Relaxed crystal structures

AgCdGaTe3 (Cc), relaxed in r2SCAN+rVV10:
{"group": "Cc", "cell": {"a": 7.804, "b": 13.348, "c": 7.808, "beta": 110.89}, "sites": [["Ag", "4a", 0, 0.0878, 0], ["Cd", "4a", 0.0158, 0.414, 0.0001], ["Ga", "4a", -0.0017, 0.7509, 0.0089], ["Te", "4a", 0.3801, 0.0885, 0.1152], ["Te", "4a", 0.3959, 0.413, 0.125], ["Te", "4a", 0.3699, 0.7493, 0.1377]]}
